Relaxed surfaces of SbCr2O6 (P42/mnm)

Miller indices refer to the conventional cell with roughly a = 4.5 Å, c = 9.0 Å. A slab's termination, or an adsorbate's site, needn't be the most stable one. Unless it was free, the lattice is the bulk crystal's, which may come from another functional.

A (110) slab with O added as an adsorbate (12 Cr, 37 O and 6 Sb atoms, net moment 28 μB), relaxed in RPBE with the first 33 atoms held:
55
Lattice="6.5282 0 0 0 9.1744 0 0 0 23.3798" pbc="T T F"
O 0 2.979 5.915
O 0 6.196 5.915
O 0 0 6.029
Cr 0 1.511 7.04
O 2.016 1.551 6.979
O 4.512 1.551 6.979
O 2.065 4.587 7.042
O 4.464 4.587 7.042
O 2.016 7.623 6.979
O 4.512 7.623 6.979
Cr 0 7.664 7.04
Sb 0 4.587 7.118
Sb 3.264 0 7.254
Cr 3.264 3.073 7.265
Cr 3.264 6.102 7.265
O 0 0 8.41
O 0 3.019 8.457
O 0 6.156 8.457
O 3.264 3.035 9.147
O 3.264 6.139 9.147
O 3.264 0 9.2
Sb 0 0 10.44
Cr 3.264 1.528 10.44
O 1.295 1.561 10.44
O 5.234 1.561 10.44
Cr 0 3.05 10.44
O 1.253 4.587 10.44
Sb 3.264 4.587 10.44
O 5.275 4.587 10.44
Cr 0 6.125 10.44
O 1.295 7.613 10.44
Cr 3.264 7.646 10.44
O 5.234 7.613 10.44
O 3.264 0.005 11.673
O 3.264 2.999 11.651
O 3.264 6.153 11.729
O 0 3.016 12.434
O 0 6.149 12.427
O 0 0.011 12.466
Sb 3.264 0.041 13.611
Cr 3.264 6.116 13.603
Sb 0 4.588 13.764
O 2.08 4.565 13.831
O 4.449 4.565 13.831
Cr 0 7.675 13.824
Cr 0 1.54 13.863
O 2.029 1.603 13.913
O 4.499 1.603 13.913
O 2.019 7.65 13.889
O 4.509 7.65 13.889
Cr 3.264 3.119 14.273
O 0 0.043 14.837
O 0 3.008 14.984
O 0 6.206 14.956
O 3.264 3.136 15.832

A (110) slab (12 Cr, 36 O and 6 Sb atoms, net moment 30 μB), relaxed in RPBE with the first 33 atoms held:
54
Lattice="6.5282 0 0 0 9.1744 0 0 0 23.3798" pbc="T T F"
O 0 2.979 5.915
O 0 6.196 5.915
O 0 0 6.029
Cr 0 1.511 7.04
O 2.016 1.551 6.979
O 4.512 1.551 6.979
O 2.065 4.587 7.042
O 4.464 4.587 7.042
O 2.016 7.623 6.979
O 4.512 7.623 6.979
Cr 0 7.664 7.04
Sb 0 4.587 7.118
Sb 3.264 0 7.254
Cr 3.264 3.073 7.265
Cr 3.264 6.102 7.265
O 0 0 8.41
O 0 3.019 8.457
O 0 6.156 8.457
O 3.264 3.035 9.147
O 3.264 6.139 9.147
O 3.264 0 9.2
Sb 0 0 10.44
Cr 3.264 1.528 10.44
O 1.295 1.561 10.44
O 5.234 1.561 10.44
Cr 0 3.05 10.44
O 1.253 4.587 10.44
Sb 3.264 4.587 10.44
O 5.275 4.587 10.44
Cr 0 6.125 10.44
O 1.295 7.613 10.44
Cr 3.264 7.646 10.44
O 5.234 7.613 10.44
O 3.264 0 11.68
O 3.264 3.034 11.732
O 3.264 6.139 11.733
O 0 3.017 12.423
O 0 6.155 12.424
O 0 9.173 12.47
Sb 3.264 -0.001 13.627
Cr 3.264 3.071 13.614
Cr 3.264 6.101 13.615
Cr 0 1.509 13.846
Sb 0 4.586 13.76
O 2.064 4.586 13.837
O 4.464 4.586 13.837
Cr 0 7.659 13.837
O 2.016 1.551 13.903
O 4.512 1.551 13.903
O 2.016 7.622 13.901
O 4.513 7.622 13.901
O 0 0.004 14.85
O 0 2.979 14.966
O 0 6.192 14.965

A (110) slab with OH added as an adsorbate (12 Cr, 1 H, 37 O and 6 Sb atoms, net moment 29 μB), relaxed in RPBE with the first 33 atoms held:
56
Lattice="6.5282 0 0 0 9.1744 0 0 0 23.3798" pbc="T T F"
O 0 2.979 5.915
O 0 6.196 5.915
O 0 0 6.029
Cr 0 1.511 7.04
O 2.016 1.551 6.979
O 4.512 1.551 6.979
O 2.065 4.587 7.042
O 4.464 4.587 7.042
O 2.016 7.623 6.979
O 4.512 7.623 6.979
Cr 0 7.664 7.04
Sb 0 4.587 7.118
Sb 3.264 0 7.254
Cr 3.264 3.073 7.265
Cr 3.264 6.102 7.265
O 0 0 8.41
O 0 3.019 8.457
O 0 6.156 8.457
O 3.264 3.035 9.147
O 3.264 6.139 9.147
O 3.264 0 9.2
Sb 0 0 10.44
Cr 3.264 1.528 10.44
O 1.295 1.561 10.44
O 5.234 1.561 10.44
Cr 0 3.05 10.44
O 1.253 4.587 10.44
Sb 3.264 4.587 10.44
O 5.275 4.587 10.44
Cr 0 6.125 10.44
O 1.295 7.613 10.44
Cr 3.264 7.646 10.44
O 5.234 7.613 10.44
O 3.263 0 11.706
O 3.268 3.043 11.711
O 3.267 6.132 11.711
O 6.524 3.038 12.398
O 6.524 6.137 12.399
O 6.523 0 12.45
Cr 3.267 3.063 13.567
Cr 3.267 6.112 13.567
O 1.988 1.602 13.747
Sb 0.002 4.587 13.75
Sb 3.258 0 13.823
Cr 6.527 1.524 13.795
O 4.537 1.581 13.772
O 2.068 4.587 13.811
O 4.466 4.587 13.815
O 1.989 7.573 13.752
O 4.537 7.593 13.772
Cr 6.525 7.651 13.796
O 0.045 0 14.812
O 6.527 2.962 14.937
O 6.527 6.212 14.938
O 3.271 0.008 15.802
H 2.354 9.141 16.13

A (110) slab with O added as an adsorbate (12 Cr, 37 O and 6 Sb atoms, net moment 26 μB), relaxed in RPBE with the first 33 atoms held:
55
Lattice="6.5282 0 0 0 9.1744 0 0 0 23.3798" pbc="T T F"
O 0 2.979 5.915
O 0 6.196 5.915
O 0 0 6.029
Cr 0 1.511 7.04
O 2.016 1.551 6.979
O 4.512 1.551 6.979
O 2.065 4.587 7.042
O 4.464 4.587 7.042
O 2.016 7.623 6.979
O 4.512 7.623 6.979
Cr 0 7.664 7.04
Sb 0 4.587 7.118
Sb 3.264 0 7.254
Cr 3.264 3.073 7.265
Cr 3.264 6.102 7.265
O 0 0 8.41
O 0 3.019 8.457
O 0 6.156 8.457
O 3.264 3.035 9.147
O 3.264 6.139 9.147
O 3.264 0 9.2
Sb 0 0 10.44
Cr 3.264 1.528 10.44
O 1.295 1.561 10.44
O 5.234 1.561 10.44
Cr 0 3.05 10.44
O 1.253 4.587 10.44
Sb 3.264 4.587 10.44
O 5.275 4.587 10.44
Cr 0 6.125 10.44
O 1.295 7.613 10.44
Cr 3.264 7.646 10.44
O 5.234 7.613 10.44
O 3.264 3.002 11.635
O 3.264 0.005 11.697
O 3.264 6.156 11.71
O 0 3.023 12.427
O 0 6.128 12.405
O 0 0.005 12.463
Cr 3.264 6.13 13.537
Sb 3.264 0.053 13.709
Sb 0 4.579 13.751
O 2.073 4.597 13.804
O 4.456 4.597 13.805
O 1.983 7.479 13.797
O 4.546 7.479 13.797
Cr 0 7.581 13.764
Cr 0 1.562 13.925
O 2.005 1.753 13.87
O 4.523 1.753 13.87
Cr 3.264 3.106 14.257
O 0 0.096 14.812
O 0 3.01 14.999
O 0 6.181 14.954
O 3.264 3.166 15.815

A (110) slab (12 Cr, 36 O and 6 Sb atoms, net moment 28 μB), relaxed in RPBE with the first 33 atoms held:
54
Lattice="6.5282 0 0 0 9.1744 0 0 0 23.3798" pbc="T T F"
O 0 2.979 5.915
O 0 6.196 5.915
O 0 0 6.029
Cr 0 1.511 7.04
O 2.016 1.551 6.979
O 4.512 1.551 6.979
O 2.065 4.587 7.042
O 4.464 4.587 7.042
O 2.016 7.623 6.979
O 4.512 7.623 6.979
Cr 0 7.664 7.04
Sb 0 4.587 7.118
Sb 3.264 0 7.254
Cr 3.264 3.073 7.265
Cr 3.264 6.102 7.265
O 0 0 8.41
O 0 3.019 8.457
O 0 6.156 8.457
O 3.264 3.035 9.147
O 3.264 6.139 9.147
O 3.264 0 9.2
Sb 0 0 10.44
Cr 3.264 1.528 10.44
O 1.295 1.561 10.44
O 5.234 1.561 10.44
Cr 0 3.05 10.44
O 1.253 4.587 10.44
Sb 3.264 4.587 10.44
O 5.275 4.587 10.44
Cr 0 6.125 10.44
O 1.295 7.613 10.44
Cr 3.264 7.646 10.44
O 5.234 7.613 10.44
O 3.264 0 11.726
O 3.264 3.041 11.713
O 3.264 6.135 11.714
O 0 3.046 12.405
O 0 6.132 12.405
O 0 0.001 12.453
Cr 3.264 3.064 13.555
Cr 3.264 6.117 13.554
Sb 3.264 0.004 13.774
Cr 0 1.567 13.815
O 1.979 1.723 13.809
O 4.55 1.723 13.809
Sb 0 4.59 13.763
O 2.075 4.591 13.802
O 4.453 4.591 13.803
O 1.98 7.45 13.815
O 4.548 7.45 13.815
Cr 0 7.617 13.831
O 0 9.167 14.792
O 0 2.999 14.973
O 0 6.18 14.976
